Relaxed structures: SrPb2SnTe4

Shear strain was applied to SrPb2SnTe4 between [110] and [001]. The strain is the decrease of the right angle between them, in hundredths of a radian. Only the atoms relaxed in the strained cells.

SrPb2SnTe4 (P4/mmm), +0.75% shear strain between [110] and [001], relaxed in r2SCAN (VASP):
{"group": "C2/m", "cell": {"a": 6.535, "b": 6.535, "c": 13.176, "beta": 90.43}, "sites": [["Pb", "4i", 0.0004, 0.5, 0.2534], ["Sn", "2c", 0, 0, 0.5], ["Sr", "2a", 0, 0, 0], ["Te", "2b", 0, 0.5, 0], ["Te", "2d", 0, 0.5, 0.5], ["Te", "4i", 0.0009, 0, 0.7433]]}

SrPb2SnTe4 (P4/mmm), +0.75% shear strain between [110] and [001], relaxed in PBEsol (VASP):
{"group": "C2/m", "cell": {"a": 6.447, "b": 6.447, "c": 13.0, "beta": 90.43}, "sites": [["Pb", "4i", 0.0001, 0.5, 0.7475], ["Sn", "2c", 0, 0, 0.5], ["Sr", "2a", 0, 0, 0], ["Te", "2b", 0, 0.5, 0], ["Te", "2d", 0, 0.5, 0.5], ["Te", "4i", 0.0009, 0, 0.7432]]}

SrPb2SnTe4 (P4/mmm), +1.5% shear strain between [110] and [001], relaxed in r2SCAN (VASP):
{"group": "C2/m", "cell": {"a": 6.536, "b": 6.535, "c": 13.177, "beta": 90.86}, "sites": [["Pb", "4i", 0.0008, 0.5, 0.2534], ["Sn", "2c", 0, 0, 0.5], ["Sr", "2a", 0, 0, 0], ["Te", "2b", 0, 0.5, 0], ["Te", "2d", 0, 0.5, 0.5], ["Te", "4i", 0.0018, 0, 0.7433]]}

SrPb2SnTe4 (P4/mmm), +1.5% shear strain between [110] and [001], relaxed in PBEsol (VASP):
{"group": "C2/m", "cell": {"a": 6.447, "b": 6.447, "c": 13.0, "beta": 90.86}, "sites": [["Pb", "4i", 0.0002, 0.5, 0.7475], ["Sn", "2c", 0, 0, 0.5], ["Sr", "2a", 0, 0, 0], ["Te", "2b", 0, 0.5, 0], ["Te", "2d", 0, 0.5, 0.5], ["Te", "4i", 0.0017, 0, 0.7432]]}

SrPb2SnTe4 (P4/mmm), +2.25% shear strain between [110] and [001], relaxed in r2SCAN (VASP):
{"group": "C2/m", "cell": {"a": 6.536, "b": 6.535, "c": 13.177, "beta": 91.29}, "sites": [["Pb", "4i", 0.0014, 0.5, 0.2535], ["Sn", "2c", 0, 0, 0.5], ["Sr", "2a", 0, 0, 0], ["Te", "2b", 0, 0.5, 0], ["Te", "2d", 0, 0.5, 0.5], ["Te", "4i", 0.0027, 0, 0.7432]]}

SrPb2SnTe4 (P4/mmm), +2.25% shear strain between [110] and [001], relaxed in PBEsol (VASP):
{"group": "C2/m", "cell": {"a": 6.447, "b": 6.447, "c": 13.001, "beta": 91.29}, "sites": [["Pb", "4i", 0.0004, 0.5, 0.7475], ["Sn", "2c", 0, 0, 0.5], ["Sr", "2a", 0, 0, 0], ["Te", "2b", 0, 0.5, 0], ["Te", "2d", 0, 0.5, 0.5], ["Te", "4i", 0.0026, 0, 0.7432]]}
